Relaxed structures from a DFT study of N at the Σ3 (111)[1-10] symmetric tilt grain boundary in fcc Rh

They can include metastable forms and reference structures, such as a clean host or a free molecule. Learned potentials proposed many of the starting structures, and made any amorphous part.

A slab (NRh144, net moment 5.3 μB), relaxed in r2SCAN with the first 12 atoms held:
145
Lattice="8.0623 4.6548 0 -8.0623 4.6548 0 0 0 37.06" pbc="T T F"
Rh -0.671 1.163 19.633
Rh -4.702 3.491 19.633
Rh -2.015 3.491 19.633
Rh 0.672 3.491 19.633
Rh 3.36 3.491 19.633
Rh 6.047 3.491 19.633
Rh -6.046 5.818 19.633
Rh -3.359 5.818 19.633
Rh -0.671 5.818 19.633
Rh 2.016 5.818 19.633
Rh 4.704 5.818 19.633
Rh 0.672 8.146 19.633
N 0.668 6.592 5.45
Rh -0.727 5.787 6.431
Rh 2.061 5.784 6.43
Rh 0.665 8.203 6.43
Rh -0.683 1.162 6.501
Rh 0.666 3.426 6.518
Rh -4.656 3.518 6.518
Rh -2.02 3.484 6.501
Rh 3.352 3.483 6.501
Rh 5.987 3.519 6.518
Rh -6.048 5.817 6.5
Rh -3.368 5.818 6.5
Rh 4.701 5.819 6.5
Rh -2.02 1.938 8.66
Rh 0.669 1.928 8.67
Rh 3.356 1.937 8.66
Rh -6.05 4.252 8.655
Rh -3.354 4.27 8.67
Rh -0.664 4.271 8.655
Rh 2.002 4.272 8.656
Rh 4.692 4.27 8.67
Rh -2.008 6.599 8.655
Rh 0.668 6.592 8.704
Rh 3.345 6.599 8.655
Rh -0.674 8.908 8.656
Rh 0.668 0.385 10.836
Rh -3.357 2.715 10.843
Rh -0.677 2.708 10.842
Rh 2.015 2.708 10.843
Rh 4.694 2.714 10.842
Rh -4.702 5.045 10.843
Rh -2.018 5.041 10.836
Rh 0.669 5.034 10.845
Rh 3.355 5.041 10.836
Rh 6.04 5.046 10.843
Rh -0.681 7.372 10.845
Rh 2.019 7.372 10.845
Rh -0.674 1.163 13.044
Rh 2.012 1.163 13.044
Rh -4.709 3.488 13.044
Rh -2.019 3.49 13.044
Rh 0.669 3.493 13.044
Rh 3.357 3.49 13.044
Rh -3.362 5.816 13.044
Rh -0.673 5.818 13.049
Rh 2.011 5.818 13.049
Rh 4.7 5.816 13.044
Rh -2.016 8.143 13.044
Rh 0.669 8.142 13.049
Rh -2.017 1.938 15.242
Rh 0.67 1.938 15.244
Rh 3.358 1.938 15.242
Rh -6.048 4.267 15.24
Rh -3.36 4.266 15.244
Rh -0.674 4.265 15.24
Rh 2.015 4.265 15.24
Rh 4.701 4.266 15.244
Rh 7.389 4.267 15.24
Rh -2.018 6.593 15.24
Rh 0.67 6.593 15.248
Rh 3.359 6.593 15.24
Rh -3.36 2.714 17.431
Rh -0.672 2.715 17.431
Rh 2.015 2.715 17.431
Rh 4.703 2.714 17.431
Rh -7.391 5.041 17.431
Rh -4.704 5.042 17.431
Rh -2.015 5.043 17.431
Rh 0.671 5.042 17.432
Rh 3.358 5.043 17.431
Rh 6.046 5.042 17.43
Rh -0.672 7.369 17.433
Rh 2.015 7.37 17.433
Rh 0.672 0.387 21.835
Rh -3.359 2.715 21.835
Rh -0.672 2.715 21.835
Rh 2.015 2.714 21.835
Rh 4.703 2.715 21.835
Rh -4.703 5.042 21.835
Rh -2.016 5.042 21.835
Rh 0.672 5.042 21.835
Rh 3.359 5.042 21.835
Rh 6.046 5.042 21.835
Rh -0.672 7.37 21.835
Rh 2.015 7.37 21.835
Rh -2.016 1.939 24.023
Rh 0.671 1.939 24.023
Rh 3.359 1.939 24.023
Rh -6.047 4.266 24.023
Rh -3.36 4.266 24.023
Rh -0.673 4.266 24.024
Rh 2.015 4.266 24.023
Rh 4.702 4.266 24.023
Rh 7.39 4.266 24.023
Rh -2.016 6.593 24.024
Rh 0.671 6.593 24.023
Rh 3.359 6.593 24.023
Rh -0.674 1.162 26.23
Rh 2.013 1.162 26.23
Rh -4.705 3.49 26.23
Rh -2.018 3.49 26.23
Rh 0.67 3.49 26.23
Rh 3.357 3.489 26.23
Rh 6.045 3.49 26.23
Rh -3.361 5.817 26.23
Rh -0.674 5.817 26.23
Rh 2.014 5.817 26.23
Rh 4.701 5.817 26.23
Rh 0.67 8.144 26.23
Rh 0.671 0.387 28.408
Rh -3.36 2.714 28.408
Rh -0.673 2.714 28.408
Rh 2.014 2.714 28.408
Rh 4.702 2.714 28.408
Rh -4.704 5.042 28.408
Rh -2.017 5.042 28.408
Rh 0.671 5.042 28.408
Rh 3.358 5.042 28.408
Rh 6.046 5.042 28.408
Rh -0.673 7.369 28.408
Rh 2.014 7.369 28.408
Rh -2.019 1.937 30.561
Rh 0.668 1.937 30.561
Rh 3.356 1.937 30.561
Rh -6.05 4.265 30.561
Rh -3.363 4.265 30.561
Rh -0.675 4.265 30.561
Rh 2.012 4.265 30.561
Rh 4.699 4.264 30.561
Rh 7.387 4.264 30.561
Rh -2.019 6.592 30.561
Rh 0.668 6.592 30.561
Rh 3.356 6.592 30.561

A slab (NRh144, net moment 3.4 μB), relaxed in r2SCAN with the first 12 atoms held:
145
Lattice="8.0623 4.6548 0 -8.0623 4.6548 0 0 0 37.06" pbc="T T F"
Rh -0.671 1.163 19.633
Rh -4.702 3.491 19.633
Rh -2.015 3.491 19.633
Rh 0.672 3.491 19.633
Rh 3.36 3.491 19.633
Rh 6.047 3.491 19.633
Rh -6.046 5.818 19.633
Rh -3.359 5.818 19.633
Rh -0.671 5.818 19.633
Rh 2.016 5.818 19.633
Rh 4.704 5.818 19.633
Rh 0.672 8.146 19.633
N 3.349 5.034 5.386
Rh 3.354 3.431 6.381
Rh 1.963 5.839 6.381
Rh 4.739 5.836 6.38
Rh -0.687 1.15 6.512
Rh 2.006 1.167 6.512
Rh 0.606 3.45 6.517
Rh -2.033 3.481 6.512
Rh -4.711 3.552 6.518
Rh -3.364 5.82 6.513
Rh -0.671 5.805 6.512
Rh -1.964 8.105 6.518
Rh 0.674 8.137 6.513
Rh -2.029 1.929 8.654
Rh 0.666 1.936 8.669
Rh 3.354 1.943 8.656
Rh -6.049 4.262 8.669
Rh -3.365 4.261 8.67
Rh -0.675 4.259 8.669
Rh 2.013 4.263 8.666
Rh 4.697 4.262 8.666
Rh -2.019 6.59 8.669
Rh 0.674 6.584 8.656
Rh 3.355 6.587 8.666
Rh -0.677 8.915 8.67
Rh -3.358 2.709 10.836
Rh 2.015 2.706 10.835
Rh -7.395 5.037 10.842
Rh -2.02 5.037 10.842
Rh 0.666 5.043 10.835
Rh 3.355 5.037 10.834
Rh 6.044 5.043 10.836
Rh -3.368 7.361 10.835
Rh 2.006 7.363 10.835
Rh -0.667 2.715 10.856
Rh -4.707 5.026 10.857
Rh -0.686 7.371 10.857
Rh -0.679 1.157 13.046
Rh 2.011 1.163 13.045
Rh -4.707 3.488 13.047
Rh -2.024 3.485 13.046
Rh 0.667 3.486 13.047
Rh 3.355 3.489 13.043
Rh -3.363 5.818 13.046
Rh -0.672 5.811 13.045
Rh 2.013 5.813 13.043
Rh 4.697 5.813 13.043
Rh -2.019 8.141 13.047
Rh 0.672 8.14 13.046
Rh -2.018 1.936 15.243
Rh 0.669 1.936 15.244
Rh -6.049 4.264 15.243
Rh -3.362 4.264 15.243
Rh -0.674 4.263 15.244
Rh 2.013 4.263 15.239
Rh 4.702 4.263 15.239
Rh -4.705 6.591 15.243
Rh -2.017 6.591 15.243
Rh 0.67 6.591 15.243
Rh 3.357 6.592 15.239
Rh -0.674 8.918 15.243
Rh -3.361 2.712 17.431
Rh -0.673 2.713 17.432
Rh 2.015 2.715 17.431
Rh 4.701 2.714 17.431
Rh -7.391 5.041 17.43
Rh -4.704 5.041 17.432
Rh -2.016 5.041 17.43
Rh 0.672 5.041 17.431
Rh 3.358 5.041 17.433
Rh 6.045 5.041 17.431
Rh -0.673 7.368 17.432
Rh 2.015 7.367 17.431
Rh 0.671 0.387 21.835
Rh -3.36 2.714 21.835
Rh -0.672 2.714 21.836
Rh 2.015 2.714 21.835
Rh -4.704 5.042 21.836
Rh -2.016 5.042 21.835
Rh 0.671 5.042 21.835
Rh 3.359 5.042 21.835
Rh 6.046 5.042 21.835
Rh -3.36 7.369 21.835
Rh -0.673 7.369 21.835
Rh 2.015 7.369 21.835
Rh -2.017 1.938 24.024
Rh 0.67 1.938 24.024
Rh 3.358 1.938 24.024
Rh -6.048 4.265 24.024
Rh -3.361 4.265 24.024
Rh -0.673 4.265 24.024
Rh 2.014 4.265 24.024
Rh 4.702 4.265 24.023
Rh 7.389 4.265 24.024
Rh -2.017 6.593 24.024
Rh 0.67 6.593 24.024
Rh 3.358 6.593 24.023
Rh -0.675 1.161 26.23
Rh 2.013 1.161 26.23
Rh -4.706 3.489 26.23
Rh -2.019 3.489 26.23
Rh 0.669 3.489 26.23
Rh 3.356 3.489 26.23
Rh 6.044 3.489 26.23
Rh -3.362 5.816 26.23
Rh -0.675 5.816 26.23
Rh 2.012 5.816 26.23
Rh 4.7 5.816 26.23
Rh 0.669 8.143 26.23
Rh 0.67 0.386 28.409
Rh -3.362 2.713 28.408
Rh -0.674 2.713 28.409
Rh 2.013 2.713 28.408
Rh 4.701 2.713 28.409
Rh -4.705 5.041 28.409
Rh -2.018 5.041 28.409
Rh 0.67 5.041 28.408
Rh 3.357 5.041 28.408
Rh 6.045 5.041 28.408
Rh -0.674 7.368 28.409
Rh 2.013 7.368 28.409
Rh -2.02 1.936 30.561
Rh 0.667 1.936 30.561
Rh 3.354 1.936 30.561
Rh -6.051 4.263 30.561
Rh -3.364 4.263 30.561
Rh -0.677 4.263 30.561
Rh 2.011 4.263 30.561
Rh 4.698 4.263 30.561
Rh 7.386 4.263 30.561
Rh -2.02 6.591 30.561
Rh 0.667 6.591 30.561
Rh 3.355 6.591 30.561

A slab (NRh144, net moment 7.4 μB), relaxed in r2SCAN with the first 12 atoms held:
145
Lattice="8.0623 4.6548 0 -8.0623 4.6548 0 0 0 37.06" pbc="T T F"
Rh -0.671 1.163 19.633
Rh -4.702 3.491 19.633
Rh -2.015 3.491 19.633
Rh 0.672 3.491 19.633
Rh 3.36 3.491 19.633
Rh 6.047 3.491 19.633
Rh -6.046 5.818 19.633
Rh -3.359 5.818 19.633
Rh -0.671 5.818 19.633
Rh 2.016 5.818 19.633
Rh 4.704 5.818 19.633
Rh 0.672 8.146 19.633
Rh -0.678 1.16 6.508
Rh 2.01 1.16 6.508
Rh -4.709 3.488 6.508
Rh -2.022 3.487 6.508
Rh 0.666 3.487 6.508
Rh 3.353 3.487 6.508
Rh 6.041 3.487 6.508
Rh -3.365 5.815 6.508
Rh -0.678 5.815 6.508
Rh 2.01 5.815 6.508
Rh 4.697 5.815 6.508
Rh 0.666 8.142 6.508
Rh -2.019 1.937 8.661
Rh 0.669 1.937 8.661
Rh 3.356 1.937 8.661
Rh -6.05 4.265 8.661
Rh -3.362 4.265 8.661
Rh -0.675 4.265 8.661
Rh 2.012 4.265 8.661
Rh 4.7 4.265 8.661
Rh 7.387 4.265 8.661
Rh -2.019 6.592 8.661
Rh 0.669 6.592 8.661
Rh 3.356 6.592 8.661
Rh 0.668 0.385 10.84
Rh -3.363 2.713 10.84
Rh -0.676 2.713 10.84
Rh 2.012 2.713 10.84
Rh 4.699 2.713 10.84
Rh -4.707 5.04 10.84
Rh -2.019 5.04 10.84
Rh 0.668 5.04 10.84
Rh 3.356 5.04 10.84
Rh 6.043 5.04 10.84
Rh -0.676 7.368 10.84
Rh 2.012 7.368 10.84
Rh -0.675 1.161 13.045
Rh 2.012 1.161 13.045
Rh -4.706 3.489 13.045
Rh -2.019 3.489 13.045
Rh 0.668 3.489 13.045
Rh 3.356 3.489 13.045
Rh 6.043 3.489 13.045
Rh -3.363 5.816 13.045
Rh -0.675 5.816 13.045
Rh 2.012 5.816 13.045
Rh 4.7 5.816 13.045
Rh 0.669 8.144 13.045
Rh -2.018 1.938 15.242
Rh 0.67 1.938 15.242
Rh 3.357 1.938 15.242
Rh -6.049 4.265 15.242
Rh -3.362 4.265 15.242
Rh -0.674 4.265 15.242
Rh 2.013 4.265 15.242
Rh 4.701 4.265 15.242
Rh 7.388 4.265 15.242
Rh -2.018 6.593 15.242
Rh 0.67 6.593 15.242
Rh 3.357 6.593 15.242
Rh 0.671 0.387 17.432
Rh -3.36 2.715 17.431
Rh -0.673 2.715 17.431
Rh 2.015 2.714 17.432
Rh 4.702 2.714 17.431
Rh -4.704 5.042 17.431
Rh -2.016 5.042 17.431
Rh 0.671 5.042 17.431
Rh 3.359 5.042 17.431
Rh 6.046 5.042 17.431
Rh -0.672 7.369 17.431
Rh 2.015 7.369 17.431
Rh 0.672 0.388 21.834
Rh -3.357 2.714 21.836
Rh -0.671 2.715 21.836
Rh 2.016 2.716 21.834
Rh 4.704 2.715 21.836
Rh -4.701 5.042 21.834
Rh -2.013 5.042 21.837
Rh 0.672 5.044 21.836
Rh 3.361 5.044 21.836
Rh 6.046 5.042 21.837
Rh -0.672 7.369 21.836
Rh 2.016 7.37 21.836
Rh -2.015 1.937 24.026
Rh 0.671 1.94 24.02
Rh 3.361 1.94 24.02
Rh -6.047 4.265 24.02
Rh -3.357 4.265 24.023
Rh -0.67 4.266 24.026
Rh 2.015 4.268 24.022
Rh 4.701 4.266 24.026
Rh 7.389 4.265 24.023
Rh -2.017 6.592 24.026
Rh 0.671 6.595 24.026
Rh 3.361 6.595 24.026
Rh -0.677 1.169 26.227
Rh 2.014 1.162 26.195
Rh -4.708 3.483 26.226
Rh -2.021 3.492 26.232
Rh 0.663 3.49 26.226
Rh 3.366 3.489 26.226
Rh 6.05 3.492 26.232
Rh -3.357 5.824 26.226
Rh -0.674 5.817 26.231
Rh 2.014 5.812 26.231
Rh 4.702 5.817 26.231
Rh 0.675 8.138 26.226
Rh 0.634 0.366 28.389
Rh -3.369 2.716 28.416
Rh -0.695 2.727 28.412
Rh 4.722 2.726 28.414
Rh 2.014 2.757 28.392
Rh -4.667 5.02 28.391
Rh -2.021 5.049 28.416
Rh 0.668 5.033 28.416
Rh 3.363 5.034 28.416
Rh 6.052 5.048 28.416
Rh 2.014 7.343 28.411
Rh -0.664 7.371 28.416
N 2.023 1.172 29.755
Rh -2.03 1.917 30.577
Rh -3.316 4.24 30.594
Rh 7.345 4.24 30.593
Rh -0.663 4.286 30.579
Rh 2.014 4.317 30.594
Rh 4.69 4.287 30.578
Rh -2.004 6.573 30.577
Rh 0.647 6.594 30.577
Rh 3.38 6.592 30.579
Rh 0.562 2.003 30.74
Rh -6.047 4.142 30.736
Rh 3.467 2.002 30.753
